Relaxed structures from a DFT study of these cases:
- an O vacancy near the interface of amorphous HfO2 on amorphous InGaZn4O7
- an O vacancy with 2 Al in place of 2 Hf beside it near the interface of amorphous HfO2 on amorphous InGaZn4O7

They can include metastable forms and reference structures, such as a clean host or a free molecule. Learned potentials proposed many of the starting structures, and made any amorphous part.

A periodic cell (Al2Ga11Hf38In11O156Zn44, charge -2), relaxed in r2SCAN:
262
Lattice="11 0 0 0 11 0 0 0 26.5684" pbc="T T T"
O 4.364 8.629 0.115
O 10.928 7.108 0.521
O 2.946 6.466 0.633
O 9.703 9.489 0.837
In 1.468 2.49 0.868
O 6.752 8.975 0.9
Zn 7.329 7.114 1.114
Zn 0.144 10.777 1.063
O 6.169 5.55 1.293
Zn 5.881 1.799 1.431
O 1.865 9.966 1.435
O 1.264 4.467 1.461
Zn 2.868 8.362 1.47
O 5.152 10.984 1.503
In 7.981 10.508 1.579
O 10.85 1.559 2.016
Zn 4.418 5.993 1.965
Zn 3.316 0.046 2.177
Zn 10.166 7.912 2.173
O 7.785 1.446 2.285
O 2.62 1.843 2.492
O 5.365 3.257 2.549
Zn 5.535 9.135 2.527
O 8.893 4.119 2.645
Zn 6.912 4.356 2.687
Ga 9.288 2.354 2.775
O 8.417 7.249 2.761
O 4.237 7.784 2.855
Zn 1.451 5.156 3.222
O 3.439 5.402 3.586
O 0.107 6.513 3.617
O 7.053 9.951 3.568
Zn 0.974 1.825 3.741
In 3.736 3.205 3.77
O 10.269 9.165 3.879
O 4.005 10.546 4.004
In 9.044 5.697 4.107
Zn 5.801 0.234 4.394
O 1.7 3.522 4.431
O 9.954 1.862 4.504
O 2.198 8.34 4.543
Zn 8.221 8.693 4.469
O 7.092 4.862 4.604
Ga 3.611 7.008 4.617
Zn 10.157 10.921 4.724
Ga 0.409 7.949 4.755
O 5.045 2.043 5.031
O 1.273 0.275 5.104
Ga 2.751 10.007 5.178
Zn 6.403 3.336 5.488
O 8.297 7.178 5.654
O 5.081 7.364 5.668
O 10.074 4.942 5.84
Zn 1.069 4.67 5.932
Zn 9.583 3.05 6.114
Zn 6.546 6.118 6.098
O 8.919 10.332 6.1
O 2.425 6.079 6.233
O 6.021 10.821 6.385
O 0.125 7.921 6.57
Ga 1.193 1.319 6.672
O 7.794 2.377 6.729
Zn 5.398 8.949 6.726
Zn 4.694 1.298 6.784
Ga 7.717 0.458 6.929
O 0.475 2.973 6.948
O 5.381 4.474 6.883
O 3.301 9.442 6.889
In 9.501 6.541 7.309
O 2.87 1.085 7.41
Zn 10.226 9.537 7.394
Zn 3.728 5.258 7.475
Zn 2.038 7.656 7.534
O 0.104 0.282 7.749
O 7.685 5.481 7.951
O 6.4 8.304 8.319
In 6.631 3.594 8.408
O 5.241 1.974 8.542
Ga 2.701 10.43 8.485
O 7.744 0.207 8.746
Zn 0.687 3.835 8.749
O 10.732 5.528 8.727
O 3.53 6.877 8.818
O 9.468 8.336 8.787
O 2.645 4.128 8.894
O 1.506 9.05 8.88
Zn 3.35 2.34 9.246
Zn 4.683 8.337 9.398
Ga 0.263 0.889 9.497
Zn 5.83 0.45 9.569
In 6.771 6.415 9.574
O 4.237 10.226 9.61
In 7.779 9.267 9.832
O 2.076 0.745 9.856
O 10.763 2.573 9.928
O 5.383 4.871 10.063
In 0.003 8.88 10.348
Zn 8.319 1.298 10.433
O 7.389 3.045 10.395
In 3.339 5.516 10.442
Ga 10.29 5.88 10.44
O 10.123 10.807 10.409
O 6.095 7.978 10.819
O 8.46 6.09 10.897
O 4.031 2.131 11.12
O 0.59 7.031 11.141
O 6.972 10.909 11.102
Zn 5.598 3.328 11.376
In 3.383 0.008 11.542
Zn 8.43 4.218 11.578
O 9.016 8.74 11.584
O 10.452 4.569 11.788
Zn 10.804 2.638 11.895
O 1.595 9.865 12.001
O 2.33 4.63 12.103
O 3.743 6.918 12.117
O 9.148 1.52 12.294
Zn 2.179 8.072 12.28
Zn 9.437 10.538 12.275
Zn 2.709 2.701 12.48
Ga 5.252 7.932 12.501
O 4.731 9.705 12.609
Zn 8.438 7.224 12.662
Zn 0.706 5.662 12.802
Zn 6.405 10.741 12.935
O 5.176 4.009 13.188
O 0.984 2.073 13.289
O 6.597 7.051 13.436
O 3.687 0.906 13.512
O 8.123 4.036 13.452
Zn 3.551 5.108 13.613
O 6.549 1.567 13.738
Ga 8.276 2.254 13.792
O 1.396 7.17 13.818
Zn 1.021 10.848 13.763
Zn 6.561 5.087 13.95
O 10.199 9.904 13.935
O 9.595 6.425 14.17
Zn 10.692 8.03 14.441
O 7.124 9.625 14.364
O 3.029 3.179 14.491
Zn 4.08 10.244 14.616
Hf 4.857 2.225 14.669
O 4.508 8.221 14.82
O 2.202 9.661 14.914
Al 1.561 2.381 15.043
O 9.25 1.525 15.165
O 3.115 5.738 15.396
Hf 8.732 10.362 15.412
Hf 2.584 7.693 15.509
O 1.077 0.818 15.557
Al 8.945 5.583 15.634
O 7.197 5.955 15.648
Hf 6.461 7.905 15.56
O 4.78 0.709 16.042
O 5.138 3.758 16.042
O 8.466 8.364 16.136
O 8.358 3.97 16.211
O 0.661 7.945 16.233
O 7.561 0.501 16.624
O 1.648 3.282 16.622
O 10.26 10.021 16.633
Hf 1.321 10.278 16.862
Hf 3.305 4.54 17.014
Hf 8.771 2.219 17.127
O 5.349 6.614 17.058
O 5.877 9.127 17.081
O 9.74 6.091 17.151
O 2.888 8.812 17.256
Hf 6.545 4.756 17.381
Hf 10.089 8.067 17.497
Hf 5.857 0.099 17.693
O 1.936 0.719 18.071
O 10.222 3.561 18.106
O 10.101 1.082 18.247
O 2.872 6.184 18.165
Hf 4.439 7.95 18.236
O 7.235 2.885 18.265
Hf 0.867 2.319 18.438
O 4.814 4.289 18.454
O 0.302 9.454 18.679
O 7.614 5.83 18.766
O 8.727 8.706 18.931
O 4.71 9.91 19.002
O 7.434 0.263 19.092
O 2.283 3.792 19.069
O 5.074 1.519 19.205
Hf 9.509 5.148 19.161
O 0.266 6.908 19.305
Hf 9.342 10.656 19.545
O 5.627 7.445 19.847
Hf 4.15 3.246 20.045
Hf 1.83 5.697 19.962
Hf 7.184 2.013 20.305
Hf 7.637 7.733 20.305
O 8.606 3.673 20.378
Hf 1.056 8.794 20.372
O 0.618 2.025 20.475
O 2.798 7.585 20.455
Hf 4.334 0.009 20.569
O 2.378 10.331 20.566
O 10.933 4.705 20.689
O 8.973 1.165 20.831
O 8.967 6.443 20.913
O 5.854 3.453 21.067
O 3.484 4.977 21.115
O 10.858 10.378 21.052
O 3.29 1.705 21.168
O 8.326 9.55 21.301
O 6.128 0.564 21.452
Hf 10.013 2.781 21.522
Hf 4.66 7.44 21.666
Hf 1.548 0.74 21.822
O 4.678 9.486 21.913
O 10.914 8.032 22.053
O 6.677 8.014 22.165
O 1.381 6.011 22.261
Hf 10.209 5.919 22.43
O 7.783 2.553 22.648
O 5.662 5.904 22.6
Hf 6.57 10.077 22.731
Hf 9.846 9.901 22.834
O 10.811 1.195 22.922
Hf 6.502 4.1 22.942
O 1.697 3.31 22.969
O 1.64 9.742 22.997
Hf 2.925 4.733 23.094
O 10.257 3.977 23.16
O 3.507 7.308 23.332
O 8.22 5.523 23.391
Hf 1.475 7.741 23.477
O 4.582 3.51 23.606
O 8.259 10.934 23.555
O 2.322 1.028 23.771
O 8.78 8.318 23.793
Hf 7.076 7.101 24.096
O 5.699 0.614 24.222
O 10.897 6.732 24.439
Hf 0.511 2.486 24.487
O 6.019 8.913 24.498
Hf 7.712 1.545 24.654
O 10.773 9.664 24.704
Hf 4.032 1.915 24.839
O 2.41 5.698 24.828
O 7.156 3.622 24.946
Zn 9.108 4.181 24.859
Hf 1.824 10.451 25.001
O 9.509 2.128 25.079
O 5.559 6.129 25.225
O 2.115 8.427 25.287
Hf 3.871 7.178 25.461
O 2.37 2.92 25.605
Hf 9.815 8.112 25.637
O 3.641 0.051 25.744
O 10.949 4.136 25.696
O 8.158 6.998 25.896
O 0.776 0.888 26.029
Hf 5.534 10.201 26.07
O 7.275 0.392 26.298
O 5.112 2.606 26.347
Zn 5.894 4.417 26.262
Hf 1.075 5.633 26.407

A periodic cell (Al2Ga11Hf38In11O156Zn44), relaxed in r2SCAN:
262
Lattice="11 0 0 0 11 0 0 0 26.5684" pbc="T T T"
O 4.4 8.677 0.139
O 10.963 7.154 0.551
O 2.974 6.518 0.652
In 1.455 2.55 0.857
O 6.788 8.988 0.885
O 9.714 9.519 0.868
Zn 0.141 10.817 1.035
Zn 7.338 7.117 1.093
O 6.175 5.558 1.315
Zn 5.886 1.825 1.449
Zn 2.862 8.392 1.443
O 1.875 9.999 1.371
O 5.183 0.004 1.514
O 1.317 4.516 1.473
In 7.984 10.521 1.598
O 10.832 1.59 2.016
Zn 4.406 5.975 1.957
Zn 3.326 0.073 2.114
Zn 10.124 7.918 2.175
O 7.761 1.446 2.322
O 2.605 1.851 2.472
Zn 5.543 9.134 2.459
O 5.333 3.276 2.572
O 8.866 4.109 2.663
Zn 6.891 4.355 2.698
Ga 9.269 2.349 2.787
O 8.39 7.237 2.776
O 4.253 7.792 2.842
Zn 1.441 5.156 3.245
O 3.424 5.413 3.612
O 0.06 6.455 3.639
O 7.03 9.932 3.572
Zn 0.957 1.796 3.705
In 3.701 3.194 3.765
O 10.229 9.129 3.901
O 3.947 10.528 3.962
In 8.996 5.683 4.114
Zn 5.742 0.175 4.381
O 1.678 3.494 4.431
O 9.907 1.814 4.515
Ga 3.644 7.056 4.535
O 2.158 8.284 4.524
Zn 8.168 8.671 4.503
O 7.055 4.807 4.635
Ga 0.366 7.896 4.749
Zn 10.083 10.88 4.746
O 1.212 0.22 5.022
O 5 1.999 5.019
Ga 2.7 9.976 5.125
Zn 6.349 3.28 5.48
O 8.201 7.13 5.669
O 5.016 7.309 5.715
O 9.975 4.875 5.84
Zn 0.972 4.625 5.927
Zn 9.495 2.986 6.11
Zn 6.472 6.052 6.108
O 8.809 10.257 6.091
O 2.292 5.989 6.342
O 5.943 10.763 6.376
O 0.008 7.821 6.535
Ga 1.123 1.265 6.585
Zn 4.642 1.253 6.77
O 7.713 2.311 6.751
Zn 5.324 8.899 6.781
O 3.256 9.37 6.817
O 0.412 2.909 6.883
O 5.288 4.401 6.882
Ga 7.628 0.383 6.952
O 2.803 1.001 7.261
In 9.394 6.47 7.308
Zn 10.165 9.434 7.368
Zn 3.663 5.221 7.494
Zn 1.942 7.551 7.532
O 10.951 0.238 7.582
O 7.556 5.428 7.98
In 6.511 3.544 8.432
O 6.302 8.254 8.385
Ga 2.611 10.356 8.354
O 5.132 1.922 8.547
Zn 0.603 3.74 8.68
O 10.581 5.386 8.676
O 1.342 9.013 8.702
O 7.583 0.147 8.766
O 9.363 8.242 8.758
O 2.547 4.047 8.911
O 3.467 6.821 8.902
Ga 0.082 0.784 9.341
Zn 3.253 2.265 9.263
Zn 4.584 8.322 9.504
O 4.094 10.201 9.529
Zn 5.678 0.404 9.64
O 1.915 0.696 9.626
In 6.678 6.367 9.619
O 10.587 2.474 9.749
In 7.729 9.238 9.856
O 5.303 4.774 10.034
In 10.95 8.721 10.307
O 9.935 10.707 10.254
O 7.299 2.959 10.407
Ga 10.207 5.694 10.412
Zn 8.25 1.226 10.46
In 3.223 5.387 10.46
O 8.393 5.972 10.898
O 6.051 7.927 10.879
O 0.536 6.814 11.027
O 3.928 2.003 11.139
O 6.846 10.863 11.144
Zn 5.492 3.224 11.356
In 2.941 10.988 11.413
Zn 8.373 4.098 11.601
O 8.985 8.665 11.564
Zn 10.959 2.479 11.689
O 1.312 9.589 11.702
O 10.427 4.375 11.761
O 3.767 6.61 12.148
O 2.25 4.455 12.178
Zn 2.309 8.061 12.242
Zn 9.512 10.489 12.181
O 9.249 1.526 12.267
O 4.003 9.293 12.272
O 1.335 1.302 12.412
Ga 5.153 7.809 12.533
Zn 8.381 7.153 12.642
Zn 2.732 2.607 12.718
Zn 0.655 5.615 12.745
Zn 6.268 10.927 12.97
O 5.163 3.924 13.181
O 4.482 0.653 13.507
O 8.149 4.1 13.496
Zn 3.561 5.113 13.545
O 6.556 6.983 13.467
O 1.384 7.156 13.725
Zn 0.859 0.064 13.833
Ga 8.519 2.335 13.813
O 6.847 1.614 13.89
O 10.147 9.98 13.911
Zn 6.536 5.03 14.118
O 9.63 6.486 14.128
Zn 3.909 10.028 14.217
Zn 10.722 8.113 14.305
O 7.041 9.65 14.279
O 3.149 2.724 14.613
Hf 5.123 2.325 14.691
O 4.474 8.179 14.652
O 2.078 9.642 14.747
O 9.425 1.552 15.202
O 3.095 5.746 15.305
Hf 8.639 10.443 15.35
Hf 2.518 7.698 15.415
O 1.318 0.894 15.525
Hf 6.447 7.96 15.511
Al 9.034 5.657 15.618
O 7.307 6.068 15.73
O 5.41 4.025 15.918
O 8.411 8.498 16.123
Al 2.673 1.827 16.171
O 8.51 4.038 16.227
O 0.627 8.041 16.166
O 4.483 1.24 16.377
O 7.493 0.665 16.532
O 10.224 10.141 16.564
Hf 1.275 10.278 16.784
O 5.79 9.276 16.945
O 2.304 3.334 17.046
O 5.265 6.683 16.98
Hf 8.915 2.263 17.111
Hf 3.613 4.872 17.057
O 9.8 6.198 17.139
O 2.882 8.876 17.136
Hf 6.733 4.789 17.422
Hf 10.037 8.175 17.439
Hf 5.839 0.258 17.702
O 2.049 0.887 17.842
O 10.435 3.682 18.103
O 7.35 2.947 18.234
Hf 4.446 8.082 18.183
O 10.194 1.173 18.291
O 2.964 6.316 18.286
O 4.982 4.34 18.494
Hf 0.973 2.466 18.591
O 0.33 9.517 18.617
O 7.71 5.952 18.788
O 8.753 8.777 18.925
O 7.463 0.335 19.029
O 4.716 10.033 18.954
Hf 9.624 5.259 19.205
O 5.147 1.63 19.262
O 0.297 6.94 19.354
O 2.281 3.88 19.492
Hf 9.367 10.723 19.556
O 5.635 7.545 19.804
Hf 4.213 3.352 20.119
Hf 1.845 5.773 20.144
Hf 7.224 2.08 20.285
O 8.68 3.722 20.328
Hf 7.667 7.779 20.3
Hf 1.069 8.868 20.354
O 0.624 2.051 20.536
O 2.389 10.435 20.521
Hf 4.375 0.067 20.592
O 2.766 7.694 20.597
O 8.983 1.209 20.832
O 10.941 4.779 20.78
O 8.997 6.505 20.957
O 5.94 3.512 21.118
O 10.876 10.422 21.051
O 3.36 1.764 21.205
O 3.678 5.204 21.206
O 8.358 9.601 21.292
O 6.189 0.617 21.449
Hf 9.996 2.833 21.587
Hf 4.704 7.413 21.653
Hf 1.595 0.793 21.862
O 4.716 9.521 21.88
O 10.981 8.07 22.06
O 6.709 8.056 22.151
O 1.444 6.026 22.312
Hf 10.23 5.984 22.499
O 7.926 2.631 22.657
O 5.79 5.952 22.663
Hf 6.598 10.116 22.716
Hf 9.891 9.928 22.844
O 10.852 1.236 22.946
O 1.791 3.356 22.973
Hf 6.588 4.134 22.986
O 1.678 9.812 23.005
O 10.339 4.018 23.219
Hf 3.014 4.783 23.15
O 8.302 5.545 23.447
O 3.594 7.345 23.358
Hf 1.565 7.802 23.453
O 4.659 3.553 23.637
O 8.298 10.951 23.563
O 2.356 1.077 23.808
O 8.855 8.314 23.772
Hf 7.118 7.139 24.091
O 5.748 0.651 24.227
Hf 0.576 2.543 24.483
O 10.991 6.786 24.468
O 6.063 8.944 24.501
Hf 7.783 1.556 24.68
O 10.802 9.72 24.729
Hf 4.076 1.956 24.856
Zn 9.166 4.196 24.911
O 2.491 5.729 24.867
O 7.211 3.628 24.977
Hf 1.859 10.495 25.034
O 9.569 2.154 25.108
O 5.617 6.17 25.262
O 2.169 8.469 25.278
Hf 3.932 7.223 25.475
O 2.422 2.966 25.617
Hf 9.867 8.146 25.643
O 0.006 4.161 25.748
O 3.689 0.091 25.756
O 8.208 7.041 25.901
O 0.816 0.941 26.053
Hf 5.579 10.238 26.057
O 7.32 0.416 26.313
Zn 5.927 4.441 26.26
O 5.151 2.635 26.374
Hf 1.119 5.689 26.413

A periodic cell (Al2Ga11Hf38In11O156Zn44), relaxed in r2SCAN:
262
Lattice="11 0 0 0 11 0 0 0 26.5684" pbc="T T T"
O 4.37 8.625 0.146
O 10.942 7.115 0.545
O 2.945 6.476 0.65
In 1.465 2.496 0.854
O 6.768 8.966 0.902
O 9.709 9.493 0.864
Zn 0.16 10.77 1.049
Zn 7.334 7.103 1.108
O 6.17 5.542 1.315
Zn 5.896 1.788 1.414
O 1.275 4.466 1.473
Zn 2.848 8.36 1.457
O 1.844 9.951 1.545
O 5.154 10.974 1.527
In 7.98 10.51 1.573
O 10.86 1.557 2.03
Zn 4.417 6.011 1.959
Zn 3.319 0.045 2.179
Zn 10.17 7.922 2.175
O 7.799 1.431 2.316
O 2.623 1.849 2.486
Zn 5.533 9.13 2.492
O 5.405 3.221 2.589
O 8.901 4.11 2.672
Zn 6.923 4.355 2.691
Ga 9.301 2.345 2.777
O 8.427 7.242 2.776
O 4.237 7.79 2.878
Zn 1.47 5.154 3.224
O 3.453 5.402 3.602
O 7.044 9.939 3.576
Zn 0.987 1.82 3.73
In 3.741 3.197 3.747
O 0.117 6.494 3.657
O 10.261 9.154 3.912
O 3.984 10.573 4.031
In 9.053 5.691 4.113
Zn 5.787 0.203 4.401
Zn 8.205 8.661 4.431
O 9.961 1.86 4.518
O 1.721 3.507 4.452
O 7.099 4.862 4.623
Ga 3.624 7.026 4.603
O 2.195 8.338 4.587
Zn 10.144 10.92 4.718
Ga 0.407 7.94 4.776
O 5.034 2.04 5.045
O 1.265 0.279 5.115
Ga 2.737 10.014 5.188
Zn 6.38 3.338 5.468
O 8.289 7.18 5.664
O 5.053 7.358 5.718
Zn 1.055 4.662 5.931
O 10.057 4.933 5.857
Zn 9.567 3.043 6.11
Zn 6.537 6.125 6.092
O 8.911 10.378 6.113
O 2.384 6.07 6.247
O 6.002 10.814 6.404
O 0.106 7.931 6.591
Ga 1.185 1.32 6.675
O 7.773 2.392 6.738
Zn 4.681 1.293 6.785
Zn 5.347 8.938 6.809
Ga 7.689 0.471 6.939
O 5.366 4.471 6.879
O 3.282 9.466 6.908
O 0.46 2.968 6.956
In 9.484 6.545 7.309
O 2.862 1.106 7.418
Zn 10.189 9.551 7.384
Zn 3.735 5.302 7.453
Zn 2.039 7.665 7.542
O 0.121 0.268 7.759
O 7.651 5.506 7.968
In 6.596 3.629 8.416
O 6.337 8.32 8.389
O 5.237 1.988 8.537
Ga 2.69 10.441 8.503
O 7.724 0.219 8.749
O 10.708 5.531 8.713
Zn 0.678 3.846 8.75
O 3.55 6.883 8.765
O 9.421 8.347 8.772
O 2.629 4.152 8.909
O 1.512 9.05 8.907
Zn 3.339 2.362 9.236
Ga 0.26 0.898 9.5
Zn 5.814 0.468 9.575
In 6.761 6.468 9.592
Zn 4.62 8.316 9.616
O 4.225 10.24 9.632
O 2.073 0.77 9.851
O 10.754 2.581 9.92
In 7.753 9.296 9.863
O 5.393 4.901 10.052
In 10.957 8.891 10.315
Zn 8.314 1.309 10.437
O 7.387 3.063 10.368
In 3.347 5.556 10.42
Ga 10.283 5.9 10.426
O 10.099 10.821 10.384
O 8.463 6.09 10.876
O 6.205 8.024 10.898
O 4.024 2.178 11.1
O 0.575 7.059 11.101
O 6.962 10.947 11.098
Zn 5.598 3.354 11.379
In 3.381 0.049 11.549
Zn 8.442 4.23 11.559
O 9.039 8.755 11.57
O 3.741 7.277 11.672
O 10.495 4.593 11.755
Zn 10.792 2.657 11.893
O 1.563 9.963 12.003
O 2.45 4.726 12.15
Zn 2.129 8.154 12.218
O 9.155 1.523 12.279
Zn 9.485 10.55 12.282
Zn 2.721 2.726 12.494
Ga 5.229 7.984 12.579
O 4.759 9.787 12.615
Zn 8.423 7.247 12.652
Zn 0.749 5.681 12.765
Zn 6.448 10.76 12.944
O 5.195 4.01 13.19
O 0.978 2.197 13.297
O 8.144 4.021 13.414
O 6.602 7.014 13.414
O 3.671 0.962 13.483
O 6.566 1.576 13.74
Ga 8.3 2.249 13.802
Zn 3.561 4.972 13.778
O 1.446 7.191 13.752
Zn 1.03 10.833 13.781
O 10.215 9.881 13.927
Zn 6.594 5.071 13.953
O 9.603 6.418 14.146
O 7.163 9.592 14.327
Zn 10.707 8.004 14.43
O 3.041 3.164 14.526
O 4.535 8.135 14.646
Zn 4.097 10.266 14.584
Hf 4.876 2.21 14.688
O 2.25 9.666 14.895
O 9.273 1.491 15.15
Al 1.547 2.399 15.059
Hf 8.75 10.331 15.417
O 1.093 0.809 15.525
O 3.077 5.729 15.453
Hf 2.604 7.698 15.469
Hf 6.488 7.877 15.545
Al 8.974 5.569 15.625
O 7.223 5.934 15.643
O 4.785 0.67 16.01
O 5.14 3.751 16.037
O 8.474 8.342 16.139
O 8.387 3.94 16.17
O 0.684 7.908 16.19
O 7.571 0.479 16.609
O 1.639 3.281 16.64
O 10.296 9.989 16.617
Hf 1.351 10.274 16.859
O 5.351 6.606 17.021
O 5.85 9.117 17.019
Hf 8.789 2.201 17.114
Hf 3.298 4.54 17.086
O 9.766 6.07 17.14
O 2.921 8.787 17.211
Hf 6.562 4.73 17.373
Hf 10.131 8.039 17.499
Hf 5.866 0.077 17.684
O 1.948 0.722 18.053
O 10.217 3.541 18.114
O 10.114 1.055 18.234
O 7.247 2.865 18.241
O 2.911 6.188 18.23
Hf 4.453 7.921 18.228
Hf 0.865 2.312 18.45
O 4.838 4.272 18.463
O 7.627 5.808 18.741
O 0.364 9.418 18.654
O 8.764 8.687 18.93
O 4.729 9.886 18.989
O 7.436 0.238 19.079
O 2.293 3.793 19.075
O 5.085 1.505 19.195
Hf 9.518 5.141 19.163
O 0.261 6.876 19.296
Hf 9.345 10.643 19.541
O 5.638 7.431 19.847
Hf 1.825 5.687 20.008
Hf 4.162 3.236 20.063
Hf 7.186 1.997 20.286
Hf 7.65 7.735 20.312
O 8.602 3.659 20.376
Hf 1.067 8.792 20.381
O 0.612 2.02 20.48
O 2.781 7.574 20.509
O 2.384 10.33 20.558
Hf 4.343 10.993 20.558
O 10.926 4.694 20.71
O 8.969 1.152 20.823
O 8.958 6.427 20.919
O 10.857 10.365 21.041
O 5.869 3.431 21.075
O 3.5 4.963 21.135
O 3.3 1.693 21.159
O 8.331 9.541 21.3
O 6.134 0.554 21.449
Hf 9.996 2.77 21.534
Hf 4.672 7.424 21.672
Hf 1.553 0.739 21.815
O 4.683 9.473 21.907
O 10.917 8.008 22.061
O 6.684 8.008 22.174
O 1.387 5.986 22.279
Hf 10.206 5.907 22.438
O 5.684 5.894 22.622
O 7.817 2.544 22.664
Hf 6.567 10.072 22.733
Hf 9.856 9.888 22.836
O 10.818 1.177 22.929
Hf 6.517 4.084 22.946
O 1.709 3.293 22.966
O 1.623 9.73 22.983
Hf 2.936 4.716 23.113
O 10.271 3.96 23.18
O 3.521 7.297 23.341
O 8.237 5.509 23.408
Hf 1.488 7.726 23.475
O 4.596 3.497 23.614
O 8.262 10.912 23.566
O 2.346 1.015 23.761
O 8.795 8.298 23.799
Hf 7.084 7.089 24.099
O 5.701 0.602 24.234
Hf 0.514 2.488 24.481
O 10.921 6.724 24.468
O 6.009 8.897 24.511
Hf 7.73 1.536 24.652
O 10.774 9.665 24.718
Hf 4.039 1.905 24.845
O 2.43 5.695 24.848
Zn 9.113 4.17 24.875
O 7.158 3.606 24.956
Hf 1.823 10.45 24.975
O 9.521 2.115 25.098
O 5.569 6.128 25.25
O 2.134 8.437 25.283
Hf 3.885 7.183 25.464
O 2.371 2.916 25.594
Hf 9.827 8.103 25.639
O 10.956 4.124 25.721
O 3.636 0.042 25.761
O 8.172 6.988 25.907
O 0.794 0.878 26.043
Hf 5.531 10.196 26.066
O 7.255 0.41 26.321
Zn 5.89 4.413 26.257
O 5.094 2.613 26.372
Hf 1.078 5.636 26.407
